Relaxed structures from a DFT study of NiI adsorbed on Ni/Si-terminated NiSi(111)

They can include metastable forms and reference structures, such as a clean host or a free molecule. Learned potentials proposed many of the starting structures, and made any amorphous part.

A slab (INi43Si48), relaxed in rev-vdW-DF2 with the first 51 atoms held:
92
Lattice="12.2077 0 0 -3.6401 9.4845 0 0 0 25" pbc="T T F"
Si 10.925 0.632 6
Si 5.643 3.794 6
Si 0.36 6.955 6
Ni 10.224 2.833 6.214
Ni 4.942 5.995 6.214
Ni -0.341 9.156 6.214
Si 5.426 0.475 6.349
Si 0.144 3.637 6.349
Si 7.069 6.798 6.349
Si 1.746 1.488 6.425
Si 8.671 4.65 6.425
Si 3.389 7.811 6.425
Ni 3.874 2.291 6.56
Ni -1.409 5.453 6.56
Ni 5.516 8.614 6.56
Si 8.455 1.331 6.774
Si 3.172 4.492 6.774
Si -2.11 7.654 6.774
Ni 6.365 2.25 7.511
Ni 1.083 5.412 7.511
Ni 8.008 8.573 7.511
Ni -0.119 1.743 7.78
Ni 6.806 4.905 7.78
Ni 1.523 8.066 7.78
Si 9.998 2.662 8.517
Si 4.716 5.824 8.517
Si -0.567 8.985 8.517
Ni 2.372 1.702 8.731
Ni 9.297 4.863 8.731
Ni 4.015 8.025 8.731
Si 6.102 0.357 8.942
Si 4.499 2.505 8.866
Si 0.82 3.518 8.942
Si -0.783 5.667 8.866
Si 7.745 6.68 8.942
Si 6.142 8.828 8.866
Ni 8.229 1.16 9.077
Ni 2.947 4.321 9.077
Ni -2.336 7.483 9.077
Si 0.603 0.2 9.291
Si 7.528 3.361 9.291
Si 2.246 6.522 9.291
Ni 10.721 1.119 10.028
Ni 5.438 4.28 10.028
Ni 0.156 7.441 10.028
Ni 4.236 0.612 10.296
Ni -1.046 3.773 10.296
Ni 5.879 6.934 10.296
Si 2.147 1.531 11.033
Si 9.072 4.692 11.033
Si 3.789 7.854 11.033
Ni 6.719 0.559 11.237
Ni 1.442 3.719 11.233
Ni 8.353 6.887 11.271
Si 8.858 1.355 11.406
Si 3.579 4.514 11.426
Si -1.706 7.656 11.414
Si 6.824 8.705 11.448
Si 5.17 2.375 11.472
Si -0.104 5.526 11.486
Ni 0.39 0.005 11.577
Ni 7.305 3.173 11.574
Ni 2.032 6.331 11.593
Si -0.317 2.223 11.79
Si 6.602 5.383 11.778
Si 1.329 8.545 11.793
Ni 9.773 3.137 12.54
Ni -0.783 9.446 12.53
Ni 4.476 6.294 12.596
Ni 3.291 2.587 12.841
Ni 4.965 8.956 12.785
Ni -1.985 5.763 12.856
Si 6.566 0.32 13.637
Si 1.279 3.43 13.632
Ni 5.731 2.511 13.706
Ni 0.427 5.661 13.723
Si 8.193 6.561 13.67
Ni 7.4 8.814 13.67
Si 0.962 0.019 13.931
Si 7.871 3.185 13.931
Si 9.53 1.219 14.027
Ni -0.476 1.836 13.981
Si 4.215 4.353 14.018
Ni 6.424 5.003 13.953
Si 2.552 6.249 14.028
Si -1.047 7.551 14.032
Ni 1.146 8.174 13.987
Si 4.197 0.896 14.235
Si -1.085 4.04 14.242
Si 5.847 7.263 14.247
Ni 3.716 7.996 14.744
I 5.076 7.345 16.805

A slab (INi43Si48), relaxed in rev-vdW-DF2 with the first 51 atoms held:
92
Lattice="12.2077 0 0 -3.6401 9.4845 0 0 0 25" pbc="T T F"
Si 10.925 0.632 6
Si 5.643 3.794 6
Si 0.36 6.955 6
Ni 10.224 2.833 6.214
Ni 4.942 5.995 6.214
Ni -0.341 9.156 6.214
Si 5.426 0.475 6.349
Si 0.144 3.637 6.349
Si 7.069 6.798 6.349
Si 1.746 1.488 6.425
Si 8.671 4.65 6.425
Si 3.389 7.811 6.425
Ni 3.874 2.291 6.56
Ni -1.409 5.453 6.56
Ni 5.516 8.614 6.56
Si 8.455 1.331 6.774
Si 3.172 4.492 6.774
Si -2.11 7.654 6.774
Ni 6.365 2.25 7.511
Ni 1.083 5.412 7.511
Ni 8.008 8.573 7.511
Ni -0.119 1.743 7.78
Ni 6.806 4.905 7.78
Ni 1.523 8.066 7.78
Si 9.998 2.662 8.517
Si 4.716 5.824 8.517
Si -0.567 8.985 8.517
Ni 2.372 1.702 8.731
Ni 9.297 4.863 8.731
Ni 4.015 8.025 8.731
Si 6.102 0.357 8.942
Si 4.499 2.505 8.866
Si 0.82 3.518 8.942
Si -0.783 5.667 8.866
Si 7.745 6.68 8.942
Si 6.142 8.828 8.866
Ni 8.229 1.16 9.077
Ni 2.947 4.321 9.077
Ni -2.336 7.483 9.077
Si 0.603 0.2 9.291
Si 7.528 3.361 9.291
Si 2.246 6.522 9.291
Ni 10.721 1.119 10.028
Ni 5.438 4.28 10.028
Ni 0.156 7.441 10.028
Ni 4.236 0.612 10.296
Ni -1.046 3.773 10.296
Ni 5.879 6.934 10.296
Si 2.147 1.531 11.033
Si 9.072 4.692 11.033
Si 3.789 7.854 11.033
Ni 6.724 0.558 11.238
Ni 1.436 3.722 11.218
Ni 8.371 6.891 11.239
Si 8.86 1.348 11.413
Si 3.575 4.508 11.405
Si -1.697 7.69 11.419
Si 5.183 2.367 11.475
Si -0.108 5.546 11.46
Si 6.81 8.69 11.457
Ni 0.382 0.007 11.574
Ni 7.311 3.167 11.58
Ni 2.023 6.338 11.588
Si -0.318 2.22 11.834
Si 6.61 5.383 11.785
Si 1.314 8.555 11.793
Ni 4.496 6.293 12.525
Ni 9.773 3.135 12.573
Ni -0.804 9.481 12.592
Ni 3.316 2.619 12.797
Ni -1.991 5.772 12.816
Ni 4.935 8.924 12.844
Si 6.535 0.275 13.632
Si 1.326 3.533 13.583
Si 8.19 6.567 13.629
Ni 5.72 2.502 13.71
Ni 0.465 5.698 13.705
Ni 7.345 8.8 13.686
Si 7.851 3.17 13.948
Si 2.614 6.365 13.949
Si -2.726 9.318 13.946
Si 9.494 1.208 14.002
Si 4.228 4.4 14.038
Ni 6.436 4.998 13.973
Si -1.03 7.517 14.039
Ni 1.164 8.183 13.976
Ni -0.518 1.884 14.085
Si -1.081 4.133 14.176
Si 5.822 7.197 14.239
Si 4.184 0.93 14.352
Ni 2.05 1.631 14.676
I 0.513 1.802 16.611
